Relaxed structures: R3c BiAlO3(11-20) on Fm-3m PbSe(110)

2 cells of BiAlO3(11-20) on 3 of PbSe(110), with [2-201] along [1-1-2]; the film is strained by −0.5% and −1.6% in the plane and +0.6% along its normal. The learned potential PET-MAD placed the film on the substrate, for up to three pairs of terminations. DFT then relaxed up to 6 Å on each side of the interface, with the rest of the substrate held and the rest of the film rigid, and the same atoms of each slab alone.

The interface (28 Al, 28 Bi, 84 O, 33 Pb and 33 Se atoms), relaxed in r2SCAN+rVV10:
206
Lattice="4.3452 6.145 0 -8.6904 6.145 0 0 0 56" pbc="T T F"
Pb 0.002 0.197 6.827
Se -0.003 2.987 6.789
Pb -4.344 6.342 6.827
Pb 0.002 6.342 6.827
Se -4.348 9.132 6.789
Se -0.003 9.132 6.789
Pb -2.175 3.083 8.733
Pb 2.17 3.083 8.733
Pb -2.175 9.228 8.733
Se -6.516 6.138 8.757
Se -2.171 6.138 8.757
Se 2.174 6.138 8.757
Pb 0.001 0.026 11.14
Se 0.002 3.039 11.141
Pb -4.344 6.171 11.14
Pb 0.001 6.171 11.14
Se -4.343 9.184 11.141
Se 0.002 9.185 11.141
Pb -2.173 3.072 13.223
Pb 2.173 3.073 13.223
Se -6.518 6.145 13.223
Se -2.173 6.145 13.223
Se 2.173 6.145 13.223
Pb -2.173 9.217 13.223
Pb 0 0 15.395
Se -4.345 3.072 15.395
Se 0 3.072 15.395
Pb -4.345 6.145 15.395
Pb 0 6.145 15.395
Se -4.345 9.217 15.395
Pb -2.173 3.072 17.568
Pb 2.173 3.073 17.568
Se -6.518 6.145 17.568
Se -2.173 6.145 17.568
Se 2.173 6.145 17.568
Pb -2.173 9.217 17.568
Pb 0 0 19.741
Se -4.345 3.072 19.741
Se 0 3.072 19.741
Pb -4.345 6.145 19.741
Pb 0 6.145 19.741
Se -4.345 9.217 19.741
Pb -2.173 3.072 21.913
Pb 2.173 3.073 21.913
Se -6.518 6.145 21.913
Se -2.173 6.145 21.913
Se 2.173 6.145 21.913
Pb -2.173 9.217 21.913
Se 0.059 3.065 24.017
Pb 0.074 6.147 24.026
Se -0.034 9.207 24.011
Pb 0.014 0.037 24.113
Pb -4.421 6.146 24.055
Se -4.448 9.228 24.091
Pb -2.305 9.31 26.105
Pb -2.094 3.025 26.218
Se -6.467 6.134 26.296
Se -2.203 6.134 26.321
Se 2.173 6.111 26.332
Pb 2.113 3.084 26.485
Se -0.039 9.183 28.04
Pb -0.036 6.159 28.194
Pb -4.268 6.13 28.312
Se -4.255 9.057 28.284
Se -0.316 3.217 28.51
Pb 0.078 0.425 29.123
O 2.979 4.952 30.314
Bi -3.166 2.786 30.409
O -2.777 5.022 30.447
O -6.95 7.776 30.547
O -0.543 7.443 30.779
Bi -5.325 9.074 30.934
O -0.612 1.004 31.356
O -4.815 3.8 31.433
Bi -0.934 5.491 31.74
Al 2.771 5.683 31.928
Al 0.598 2.217 31.971
Al -3.764 5.311 31.97
Bi -7.039 5.477 32.02
Al -1.462 8.43 32.027
O 1.606 3.766 32.093
O -2.67 6.945 32.138
O -5.089 5.951 32.988
O -2.562 9.578 32.973
O -2.683 4.515 33.112
O 1.708 6.405 33.117
O -4.687 11.081 33.074
O -7.236 7.314 33.184
O -0.499 2.914 33.298
O -0.628 7.95 33.515
O -0.42 5.354 34.215
O -4.721 8.379 34.237
Al -3.853 10.012 34.427
Al -1.678 3.872 34.477
Bi 1.335 3.972 34.463
Al -5.979 6.973 34.507
Bi -2.899 7.038 34.548
Al 0.537 6.976 34.493
Bi -0.829 0.946 34.567
Bi -5.098 3.885 34.617
O -2.63 2.298 34.832
O -6.928 5.297 34.775
O -2.553 9.023 35.648
O 1.717 5.967 35.719
O -2.542 4.814 35.842
O -4.735 6.292 35.826
O -6.886 7.884 35.832
O -0.39 3.257 35.875
O -4.765 10.561 35.981
O -0.42 7.482 36.073
O -0.417 0.727 36.973
O -4.762 3.8 36.973
Bi -2.997 2.331 37.207
Al 0.533 2.317 37.204
Bi -7.342 5.404 37.207
Al -3.812 5.389 37.204
Bi -0.824 5.404 37.202
Al 2.706 5.389 37.203
Bi -5.17 8.476 37.202
Al -1.639 8.461 37.203
O 1.758 3.798 37.431
O -2.588 6.87 37.431
O -2.596 4.439 38.397
O -6.942 7.512 38.397
O 1.768 6.362 38.49
O -2.578 9.434 38.49
O -0.405 7.898 38.608
O -4.75 10.971 38.608
O -0.424 2.904 38.7
O -4.769 5.976 38.7
O -0.417 5.336 39.665
O -4.762 8.408 39.665
Bi -0.824 0.795 39.894
Bi -5.17 3.867 39.894
Al -1.639 3.853 39.895
Bi 1.348 3.867 39.899
Al -5.985 6.925 39.895
Bi -2.997 6.94 39.899
Al 0.533 6.925 39.896
Al -3.812 9.998 39.896
O -2.587 2.261 40.123
O -6.933 5.334 40.123
O 1.749 5.975 41.089
O -2.597 9.048 41.089
O -2.578 4.825 41.182
O -6.923 7.898 41.182
O -0.405 3.29 41.299
O -4.75 6.362 41.299
O -0.424 7.513 41.392
O -4.769 10.585 41.392
O -0.417 0.727 42.357
O -4.762 3.8 42.357
Bi -2.997 2.331 42.591
Al 0.533 2.317 42.588
Bi -7.342 5.404 42.591
Al -3.812 5.389 42.588
Bi -0.824 5.404 42.587
Al 2.706 5.389 42.587
Bi -5.17 8.476 42.587
Al -1.639 8.461 42.587
O 1.758 3.798 42.815
O -2.588 6.87 42.815
O -2.596 4.439 43.781
O -6.942 7.512 43.781
O 1.793 6.364 43.905
O -2.553 9.437 43.905
O -0.388 7.897 43.971
O -4.733 10.97 43.971
O -0.449 2.865 44.09
O -4.794 5.938 44.09
O -0.385 5.312 44.946
O -4.73 8.385 44.946
Bi -0.83 0.874 45.215
Bi -5.175 3.946 45.215
Al -1.625 3.871 45.31
Bi 1.386 3.93 45.251
Al -5.97 6.943 45.31
Al 0.522 6.934 45.303
Bi -2.96 7.003 45.251
Al -3.824 10.006 45.303
O -2.609 2.278 45.581
O -6.954 5.351 45.581
O -2.502 4.93 46.513
O -6.847 8.003 46.513
O 1.667 5.99 46.561
O -2.679 9.062 46.561
O -0.419 3.321 46.726
O -4.764 6.394 46.726
O -0.601 7.356 46.66
O -4.946 10.428 46.66
O -0.418 0.722 47.697
O -4.763 3.794 47.697
Al 0.636 2.319 47.777
Al 2.767 5.288 47.796
Al -3.709 5.391 47.777
Al -1.578 8.361 47.796
O 1.667 3.84 48.246
Bi -0.908 5.624 48.229
O -2.679 6.913 48.246
Bi -5.253 8.697 48.229
Bi -3.07 2.513 48.291
Bi -7.416 5.585 48.291
O -2.737 4.494 49.092
O -7.082 7.566 49.092
O -0.484 7.858 49.2
O -4.829 10.931 49.2

The strained slab of R3c BiAlO3(11-20) alone (28 Al, 28 Bi and 84 O atoms), relaxed in r2SCAN+rVV10:
140
Lattice="4.3452 6.145 0 -8.6904 6.145 0 0 0 32" pbc="T T F"
O -2.632 4.722 6.724
O -6.976 7.793 6.724
O -0.598 7.559 6.785
O -4.941 10.633 6.784
O -0.534 0.769 7.619
O -4.88 3.84 7.62
Bi -0.89 5.598 7.626
Bi -5.235 8.672 7.626
Bi -3.088 2.559 7.651
Bi -7.432 5.634 7.651
Al 0.574 2.206 8.089
Al -3.773 5.277 8.089
Al 2.79 5.39 8.095
Al -1.557 8.461 8.096
O 1.725 3.771 8.191
O -2.62 6.843 8.19
O 1.724 6.38 9.15
O -2.622 9.453 9.152
O -0.568 2.9 9.301
O -2.859 4.245 9.252
O -4.913 5.973 9.3
O -7.205 7.318 9.254
O -0.369 7.998 9.371
O -4.715 11.07 9.372
O -0.483 5.346 10.262
O -4.827 8.419 10.26
Bi -0.815 0.863 10.608
Al -1.692 3.85 10.579
Bi -5.161 3.936 10.609
Al -6.037 6.923 10.58
Al 0.51 6.941 10.57
Al -3.835 10.014 10.571
Bi 1.314 3.955 10.669
Bi -3.031 7.026 10.669
O -2.595 2.225 10.952
O -6.94 5.298 10.953
O 1.671 5.913 11.787
O -2.674 8.985 11.787
O -2.592 4.823 11.914
O -6.937 7.896 11.914
O -0.41 3.294 11.963
O -4.756 6.366 11.964
O -0.473 7.484 12.106
O -4.818 10.556 12.106
O -0.462 0.727 13.07
O -4.807 3.8 13.07
Bi -3.042 2.331 13.305
Al 0.488 2.317 13.302
Bi -7.387 5.404 13.305
Al -3.857 5.389 13.302
Bi -0.869 5.404 13.3
Al 2.661 5.389 13.3
Bi -5.214 8.476 13.3
Al -1.684 8.461 13.3
O 1.713 3.798 13.529
O -2.632 6.87 13.529
O -2.641 4.439 14.495
O -6.986 7.512 14.495
O 1.723 6.362 14.588
O -2.622 9.434 14.588
O -0.449 7.898 14.705
O -4.794 10.971 14.705
O -0.469 2.904 14.797
O -4.814 5.976 14.797
O -0.462 5.336 15.762
O -4.807 8.408 15.762
Bi -0.869 0.795 15.992
Bi -5.214 3.868 15.992
Al -1.684 3.853 15.992
Bi 1.303 3.867 15.997
Al -6.029 6.925 15.992
Bi -3.042 6.94 15.997
Al 0.488 6.925 15.994
Al -3.857 9.998 15.994
O -2.632 2.261 16.221
O -6.977 5.334 16.221
O 1.704 5.975 17.187
O -2.641 9.048 17.187
O -2.622 4.825 17.28
O -6.967 7.898 17.28
O -0.449 3.29 17.397
O -4.794 6.362 17.397
O -0.469 7.513 17.489
O -4.814 10.585 17.489
O -0.462 0.727 18.454
O -4.807 3.8 18.454
Bi -3.042 2.331 18.689
Al 0.488 2.317 18.686
Bi -7.387 5.404 18.689
Al -3.857 5.389 18.686
Bi -0.869 5.404 18.684
Al 2.661 5.389 18.684
Bi -5.214 8.476 18.684
Al -1.684 8.461 18.684
O 1.713 3.798 18.913
O -2.632 6.87 18.913
O -2.641 4.439 19.879
O -6.986 7.512 19.879
O 1.748 6.364 20.003
O -2.597 9.437 20.003
O -0.432 7.897 20.069
O -4.778 10.97 20.069
O -0.494 2.865 20.187
O -4.839 5.938 20.187
O -0.43 5.312 21.044
O -4.775 8.385 21.044
Bi -0.875 0.874 21.312
Bi -5.22 3.946 21.312
Bi 1.341 3.93 21.348
Bi -3.004 7.003 21.348
Al -1.67 3.871 21.408
Al -6.015 6.943 21.408
Al 0.477 6.934 21.401
Al -3.868 10.006 21.401
O -2.653 2.278 21.678
O -6.999 5.351 21.678
O -2.546 4.93 22.611
O -6.891 8.003 22.611
O 1.622 5.989 22.659
O -2.723 9.062 22.659
O -0.463 3.321 22.824
O -4.808 6.394 22.824
O -0.646 7.356 22.758
O -4.991 10.428 22.758
O -0.463 0.722 23.795
O -4.808 3.794 23.795
Al 0.591 2.319 23.874
Al 2.722 5.288 23.893
Al -3.754 5.391 23.874
Al -1.623 8.361 23.893
O 1.622 3.84 24.344
Bi -0.953 5.624 24.327
O -2.723 6.913 24.344
Bi -5.298 8.697 24.327
Bi -3.115 2.513 24.389
Bi -7.46 5.585 24.389
O -2.781 4.494 25.19
O -7.126 7.566 25.19
O -0.529 7.858 25.298
O -4.874 10.931 25.298

The interface (28 Al, 28 Bi, 84 O, 33 Pb and 33 Se atoms), relaxed in r2SCAN+rVV10:
206
Lattice="4.3452 6.145 0 -8.6904 6.145 0 0 0 56" pbc="T T F"
Se -0.003 2.987 6.929
Se -4.348 9.132 6.929
Se -0.003 9.132 6.929
Pb 0.002 0.197 6.966
Pb -4.344 6.342 6.966
Pb 0.002 6.342 6.966
Pb -2.175 3.083 8.872
Pb 2.17 3.083 8.872
Se -6.516 6.138 8.897
Se -2.171 6.138 8.897
Se 2.174 6.138 8.897
Pb -2.175 9.228 8.872
Pb 0.001 0.026 11.28
Se 0.002 3.039 11.281
Pb -4.344 6.171 11.28
Pb 0.001 6.171 11.28
Se -4.343 9.184 11.281
Se 0.002 9.185 11.281
Pb -2.173 3.072 13.362
Pb 2.173 3.073 13.362
Se -6.518 6.145 13.362
Se -2.173 6.145 13.362
Se 2.173 6.145 13.362
Pb -2.173 9.217 13.362
Pb 0 0 15.535
Se -4.345 3.072 15.535
Se 0 3.072 15.535
Pb -4.345 6.145 15.535
Pb 0 6.145 15.535
Se -4.345 9.217 15.535
Pb -2.173 3.072 17.707
Pb 2.173 3.073 17.707
Se -6.518 6.145 17.707
Se -2.173 6.145 17.707
Se 2.173 6.145 17.707
Pb -2.173 9.217 17.707
Pb 0 0 19.88
Se -4.345 3.072 19.88
Se 0 3.072 19.88
Pb -4.345 6.145 19.88
Pb 0 6.145 19.88
Se -4.345 9.217 19.88
Pb -2.173 3.072 22.053
Pb 2.173 3.073 22.053
Se -6.518 6.145 22.053
Se -2.173 6.145 22.053
Se 2.173 6.145 22.053
Pb -2.173 9.217 22.053
Se -4.313 3.082 24.162
Pb -4.395 6.114 24.172
Se -4.36 9.231 24.151
Se -0.01 3.064 24.274
Pb -0.003 6.137 24.281
Pb 4.244 6.149 24.253
Pb -2.211 9.173 26.343
Pb -2.161 3.008 26.367
Se -6.502 6.17 26.402
Pb -6.394 9.226 26.416
Se -2.174 6.141 26.473
Se 2.1 6.18 26.454
Se 0.052 3.269 28.311
Pb -0.269 6.288 28.526
Se -4.187 8.982 28.484
Se -0.132 9.302 28.512
Pb -4.716 6.098 28.622
Pb -4.203 11.839 28.848
O -6.531 5.625 30.241
O -1.985 6.95 30.392
Bi -1.924 9.125 30.591
O 0.01 1.024 30.751
O -2.142 2.529 30.859
O -5.214 10.831 30.907
Bi -0.172 3.149 30.972
Al -7.214 6.552 31.609
O -0.217 8.189 31.746
Bi 2.416 6.439 31.75
O -6.424 8.115 31.788
Al -3.251 3.305 32.045
O -2.248 4.941 31.951
Al -1.166 6.577 31.998
Bi -4.045 6.341 32.051
Al -5.552 9.577 32.076
O -4.537 4.382 32.892
O -4.185 9.138 33.081
O -0.496 0.853 33.213
O -6.847 5.741 33.181
O 0.04 5.947 33.156
O -2.353 7.254 33.187
O 2.271 4.427 33.284
O -2.559 2.636 33.533
O -4.618 6.675 34.182
O -0.213 3.497 34.306
Al -5.524 4.933 34.413
Al 0.983 4.917 34.493
Al -3.35 8.133 34.493
Bi -4.273 11.002 34.456
Al -1.202 1.868 34.566
Bi -2.074 4.701 34.608
Bi 0.007 7.769 34.587
Bi -6.535 7.854 34.625
O -2.313 9.675 34.788
O 1.877 6.611 34.917
O -4.726 8.805 35.703
O 0.043 1.329 35.84
O -4.311 4.437 35.78
O -0.366 5.737 35.759
O -6.499 5.987 35.856
O -2.114 2.87 36.008
O 1.827 4.22 36.031
O -2.527 7.331 36.016
O -0.214 8.145 36.997
O -4.559 11.218 36.997
Bi -0.014 3.175 37.227
Al -3.377 3.426 37.229
Bi -4.36 6.248 37.227
Bi 2.158 6.248 37.232
Al -7.723 6.498 37.229
Al -1.205 6.498 37.227
Bi -2.187 9.32 37.232
Al -5.55 9.571 37.227
O -2.389 5.074 37.456
O -6.735 8.147 37.456
O -0.333 1.183 38.422
O -4.678 4.255 38.422
O 0.025 5.938 38.515
O -4.321 9.011 38.515
O 2.198 4.402 38.632
O -2.148 7.475 38.632
O -2.505 2.719 38.724
O -6.85 5.792 38.724
O -0.214 3.536 39.69
O -4.559 6.609 39.69
Al -1.205 1.89 39.919
Bi -2.187 4.711 39.924
Al -5.55 4.962 39.919
Al 0.968 4.962 39.921
Bi -6.532 7.784 39.924
Bi -0.014 7.784 39.919
Al -3.377 8.034 39.921
Bi -4.36 10.856 39.919
O 1.956 6.61 40.148
O -2.389 9.683 40.148
O -0.333 5.792 41.114
O -4.678 8.864 41.114
O 0.025 1.329 41.207
O -4.321 4.402 41.207
O -2.147 2.866 41.324
O -6.493 5.939 41.324
O 1.841 4.255 41.416
O -2.505 7.328 41.416
O -0.214 8.145 42.382
O -4.559 11.218 42.382
Bi -0.014 3.175 42.611
Al -3.377 3.426 42.613
Bi -4.36 6.248 42.611
Bi 2.158 6.248 42.616
Al -7.723 6.498 42.613
Al -1.205 6.498 42.611
Bi -2.187 9.32 42.616
Al -5.55 9.571 42.611
O -2.389 5.074 42.84
O -6.735 8.147 42.84
O -0.333 1.183 43.806
O -4.678 4.255 43.806
O 0.083 5.955 43.856
O -4.262 9.027 43.856
O -2.505 2.715 44.143
O 2.237 4.404 44.056
O -6.85 5.787 44.143
O -2.109 7.476 44.056
O -0.164 3.518 45.055
O -4.509 6.591 45.055
Al -1.176 1.895 45.324
Bi -2.22 4.706 45.291
Al 0.999 4.944 45.341
Al -5.521 4.968 45.324
Bi -6.566 7.778 45.291
Bi -0.029 7.784 45.27
Al -3.346 8.017 45.341
Bi -4.374 10.857 45.27
O 1.939 6.638 45.607
O -2.406 9.711 45.607
O 0.096 1.248 46.44
O -4.25 4.321 46.44
O -0.336 5.759 46.372
O -4.681 8.832 46.372
O -2.047 2.904 46.836
O -6.392 5.976 46.836
O 1.94 4.316 46.963
O -2.406 7.389 46.963
Al -3.52 3.528 47.876
Al -1.078 6.327 47.904
Al -7.865 6.601 47.876
O 0.104 7.95 47.882
Al -5.423 9.399 47.904
O -4.241 11.023 47.882
Bi 1.89 6.428 48.071
Bi -2.456 9.501 48.071
Bi -0.016 3.184 48.217
O -2.415 5.117 48.242
Bi -4.361 6.257 48.217
O -6.76 8.189 48.242
O 0.143 5.58 49.033
O -4.202 8.652 49.033
O -0.374 1.192 49.054
O -4.72 4.264 49.054

The strained slab of R3c BiAlO3(11-20) alone (28 Al, 28 Bi and 84 O atoms), relaxed in r2SCAN+rVV10:
140
Lattice="4.3452 6.145 0 -8.6904 6.145 0 0 0 32" pbc="T T F"
O 0.222 0.989 6.767
O -5.916 5.398 6.813
O -2.394 7.273 6.888
O -1.985 2.517 7.131
O -4.729 10.694 7.26
Bi 2.705 6.325 7.484
Al -7.085 6.432 7.647
O -0.206 8.238 7.725
Bi -2.058 9.468 7.735
Bi -0.07 2.934 7.866
Bi -4.101 6.356 7.95
O -6.344 8.056 7.961
O -2.357 4.968 8.132
Al -1.206 6.662 8.133
Al -3.233 3.261 8.191
Al -5.455 9.518 8.301
O -4.679 4.21 9.11
O -0.54 1.169 9.162
O 0.092 5.986 9.213
O -4.13 9.03 9.333
O 2.295 4.364 9.415
O -6.907 5.769 9.384
O -2.115 7.36 9.549
O -2.594 2.716 9.745
O -0.208 3.528 10.309
O -4.571 6.609 10.438
Al -5.489 4.939 10.619
Al 1.026 4.959 10.59
Al -1.253 1.876 10.728
Bi -0.04 7.747 10.715
Al -3.338 8.04 10.715
Bi -4.279 10.915 10.733
Bi -2.131 4.739 10.75
Bi -6.514 7.769 10.762
O 1.952 6.584 11.038
O -2.344 9.704 11.005
O -0.352 5.735 11.891
O -4.693 8.835 11.887
O 0.063 1.336 11.953
O -4.285 4.415 11.972
O -6.503 5.964 12.053
O -2.05 2.893 12.183
O 1.833 4.223 12.181
O -2.519 7.327 12.242
O -0.2 8.14 13.17
O -4.545 11.213 13.17
Bi 0 3.17 13.4
Al -3.363 3.421 13.401
Bi -4.345 6.243 13.4
Bi 2.172 6.243 13.404
Al -7.708 6.493 13.401
Al -1.191 6.494 13.4
Bi -2.173 9.315 13.404
Al -5.536 9.566 13.4
O -2.375 5.069 13.629
O -6.72 8.142 13.629
O -0.319 1.178 14.594
O -4.664 4.25 14.594
O 0.039 5.933 14.687
O -4.306 9.006 14.687
O 2.212 4.398 14.805
O -2.133 7.47 14.805
O -2.49 2.714 14.897
O -6.836 5.787 14.897
O -0.2 3.531 15.862
O -4.545 6.604 15.862
Al -1.191 1.885 16.092
Bi -2.173 4.706 16.096
Al -5.536 4.957 16.092
Al 0.982 4.957 16.093
Bi -6.518 7.779 16.096
Bi 0 7.779 16.092
Al -3.363 8.03 16.093
Bi -4.345 10.851 16.092
O 1.97 6.605 16.321
O -2.375 9.678 16.321
O -0.319 5.787 17.287
O -4.664 8.859 17.287
O 0.039 1.325 17.38
O -4.306 4.397 17.38
O -2.133 2.861 17.497
O -6.478 5.934 17.497
O 1.855 4.25 17.589
O -2.491 7.323 17.589
O -0.2 8.14 18.554
O -4.545 11.213 18.554
Bi 0 3.17 18.784
Al -3.363 3.421 18.785
Bi -4.345 6.243 18.784
Bi 2.172 6.243 18.788
Al -7.708 6.493 18.785
Al -1.191 6.494 18.784
Bi -2.173 9.315 18.788
Al -5.536 9.566 18.784
O -2.375 5.069 19.013
O -6.72 8.142 19.013
O -0.319 1.178 19.979
O -4.664 4.25 19.979
O 0.097 5.95 20.029
O -4.248 9.022 20.029
O 2.251 4.399 20.228
O -2.094 7.471 20.228
O -2.49 2.71 20.315
O -6.836 5.782 20.315
O -0.149 3.513 21.228
O -4.495 6.586 21.228
Bi -0.014 7.78 21.443
Bi -4.36 10.852 21.443
Al -1.162 1.89 21.497
Bi -2.206 4.701 21.463
Al 1.013 4.939 21.514
Al -5.507 4.963 21.497
Bi -6.551 7.773 21.463
Al -3.332 8.012 21.514
O 1.953 6.633 21.779
O -2.392 9.706 21.779
O -0.322 5.754 22.545
O -4.667 8.827 22.545
O 0.11 1.243 22.612
O -4.235 4.316 22.612
O -2.033 2.899 23.008
O -6.378 5.971 23.008
O 1.954 4.311 23.135
O -2.391 7.384 23.135
Al -3.506 3.523 24.049
Al -7.851 6.596 24.049
Al -1.063 6.322 24.076
O 0.118 7.946 24.055
Al -5.409 9.394 24.076
O -4.227 11.018 24.055
Bi 1.904 6.423 24.243
Bi -2.441 9.496 24.243
Bi -0.002 3.179 24.389
O -2.401 5.112 24.414
Bi -4.347 6.252 24.389
O -6.746 8.184 24.414
O -0.36 1.187 25.227
O -4.705 4.259 25.227
O 0.157 5.575 25.205
O -4.188 8.647 25.205

The interface (28 Al, 28 Bi, 84 O, 33 Pb and 33 Se atoms), relaxed in r2SCAN+rVV10:
206
Lattice="4.3452 6.145 0 -8.6904 6.145 0 0 0 56" pbc="T T F"
Pb 0.002 0.197 6.736
Se -0.003 2.987 6.698
Pb -4.344 6.342 6.736
Pb 0.002 6.342 6.736
Se -4.348 9.132 6.698
Se -0.003 9.132 6.698
Pb -2.175 3.083 8.642
Pb 2.17 3.083 8.642
Pb -2.175 9.228 8.642
Se -6.516 6.138 8.666
Se -2.171 6.138 8.666
Se 2.174 6.138 8.666
Pb 0.001 0.026 11.05
Pb -4.344 6.171 11.05
Pb 0.001 6.171 11.05
Se 0.002 3.039 11.05
Se -4.343 9.184 11.05
Se 0.002 9.185 11.05
Pb -2.173 3.072 13.132
Pb 2.173 3.073 13.132
Se -6.518 6.145 13.132
Se -2.173 6.145 13.132
Se 2.173 6.145 13.132
Pb -2.173 9.217 13.132
Pb 0 0 15.304
Se -4.345 3.072 15.304
Se 0 3.072 15.304
Pb -4.345 6.145 15.304
Pb 0 6.145 15.304
Se -4.345 9.217 15.304
Pb -2.173 3.072 17.477
Pb 2.173 3.073 17.477
Se -6.518 6.145 17.477
Se -2.173 6.145 17.477
Se 2.173 6.145 17.477
Pb -2.173 9.217 17.477
Pb 0 0 19.65
Se -4.345 3.072 19.65
Se 0 3.072 19.65
Pb -4.345 6.145 19.65
Pb 0 6.145 19.65
Se -4.345 9.217 19.65
Pb -2.173 3.072 21.822
Pb 2.173 3.073 21.822
Se -6.518 6.145 21.822
Se -2.173 6.145 21.822
Se 2.173 6.145 21.822
Pb -2.173 9.217 21.822
Pb -4.445 6.169 23.925
Se -4.377 9.23 23.936
Se -0.037 9.234 23.921
Se 0.168 3.08 24.023
Pb 0.054 6.128 24.01
Pb 4.247 6.089 24.039
Pb -2.276 2.949 26.039
Se 2.144 6.16 26.14
Pb 2.117 3.098 26.177
Se -6.543 6.204 26.217
Se -2.246 6.226 26.341
Pb -2.201 9.256 26.252
Se -4.267 3.131 28.005
Se -0.139 3.368 28.1
Pb -4.493 5.961 28.084
Pb -0.362 6.452 28.493
Se -3.605 9.071 28.902
Pb -4.845 11.542 29.132
O -1.778 6.739 30.384
O -7.911 7.168 30.377
O 2.371 4.062 30.535
Bi 0.486 3.096 30.649
O -4.251 4.37 30.844
Bi -3.745 6.334 31.391
O -3.997 11.03 31.415
O 0.466 7.873 31.477
Bi -2.195 9.677 31.552
Al -0.877 6.577 31.928
Al -5.32 9.628 31.945
Al -3.209 3.421 31.998
Al -7.375 6.536 31.96
Bi 2.197 6.621 32.083
O -2.13 5.039 32.205
O -6.294 8.07 32.168
O -6.243 5.397 32.835
O -1.913 2.462 32.942
O 0.379 5.817 33.013
O -3.915 9.03 33.003
O -1.769 7.564 33.122
O 2.578 4.417 33.245
O 0.259 0.891 33.33
O -4.101 3.884 33.483
O -4.01 6.43 34.123
O 0.325 3.366 34.368
Al -5.29 5.008 34.42
Al -3.123 8.078 34.406
Al -0.904 1.982 34.472
Al 1.219 4.952 34.484
Bi -6.604 8.167 34.489
Bi -2.285 5.041 34.562
O 2.437 6.505 34.616
Bi -0.129 8.12 34.622
Bi -4.417 11.199 34.604
O -1.889 9.54 34.809
O -6.219 5.973 35.727
O -1.958 7.11 35.729
O -1.902 2.872 35.779
O 2.438 4.125 35.767
O 0.243 1.294 35.922
O -4.12 8.662 35.911
O -4.062 4.465 35.958
O 0.255 5.61 35.953
O 0.285 8.003 36.959
O -4.06 11.075 36.959
Al -3.11 3.447 37.19
Bi -0.122 3.462 37.188
Al -7.455 6.52 37.19
Bi -4.468 6.534 37.188
Al -0.937 6.519 37.188
Bi 2.05 6.534 37.193
Al -5.283 9.592 37.188
Bi -2.295 9.607 37.193
O -1.886 4.928 37.417
O -6.231 8.001 37.417
O -1.895 2.497 38.383
O -6.24 5.57 38.383
O 2.47 4.42 38.476
O -1.876 7.492 38.476
O 0.297 5.957 38.593
O -4.048 9.029 38.593
O 0.278 0.962 38.685
O -4.067 4.034 38.685
O 0.285 3.394 39.651
O -4.06 6.466 39.651
Al -0.937 1.911 39.88
Al -5.283 4.983 39.88
Bi -2.295 4.998 39.885
Al 1.235 4.983 39.882
Bi -6.64 8.07 39.885
Al -3.11 8.056 39.882
Bi -0.122 8.071 39.88
Bi -4.468 11.143 39.88
O 2.46 6.464 40.109
O -1.886 9.537 40.109
O 2.451 4.034 41.075
O -1.895 7.106 41.075
O -1.876 2.883 41.168
O -6.221 5.956 41.168
O 0.297 1.348 41.285
O -4.048 4.42 41.285
O 0.278 5.571 41.377
O -4.067 8.643 41.377
O 0.285 8.003 42.343
O -4.06 11.075 42.343
Al -3.11 3.447 42.574
Bi -0.122 3.462 42.572
Al -7.455 6.52 42.574
Bi -4.468 6.534 42.572
Al -0.937 6.519 42.572
Bi 2.05 6.534 42.577
Al -5.283 9.592 42.572
Bi -2.295 9.607 42.577
O -1.886 4.928 42.801
O -6.231 8.001 42.801
O -1.895 2.497 43.767
O -6.24 5.57 43.767
O 2.477 4.399 43.873
O -1.868 7.472 43.873
O 0.255 0.957 44.043
O -4.09 4.03 44.043
O 0.323 5.974 43.995
O -4.022 9.047 43.995
O 0.259 3.442 44.941
O -4.086 6.515 44.941
Bi -2.253 5.111 45.135
Bi -6.598 8.184 45.135
Bi -0.103 8.13 45.246
Bi -4.448 11.202 45.246
Al -0.945 1.937 45.301
Al -5.291 5.009 45.301
Al 1.208 5.037 45.352
Al -3.137 8.11 45.352
O 2.512 6.439 45.59
O -1.834 9.512 45.59
O 2.347 3.932 46.434
O -1.998 7.004 46.434
O 0.442 1.531 46.539
O -3.903 4.604 46.539
O -1.807 2.826 46.743
O -6.152 5.899 46.743
O 0.199 5.507 46.873
O -4.146 8.579 46.873
O 0.063 8.277 47.626
O -4.282 11.35 47.626
Al -3.162 3.623 47.843
Al -7.507 6.695 47.843
Al -1.075 6.372 47.861
Al -5.42 9.445 47.861
Bi -0.03 3.388 48.03
Bi -4.376 6.461 48.03
O -1.79 4.734 48.408
Bi 2.612 6.199 48.415
O -6.135 7.806 48.408
Bi -1.733 9.272 48.415
O -0.044 1.198 49.08
O -4.389 4.27 49.08
O 2.558 4.253 49.178
O -1.787 7.326 49.178
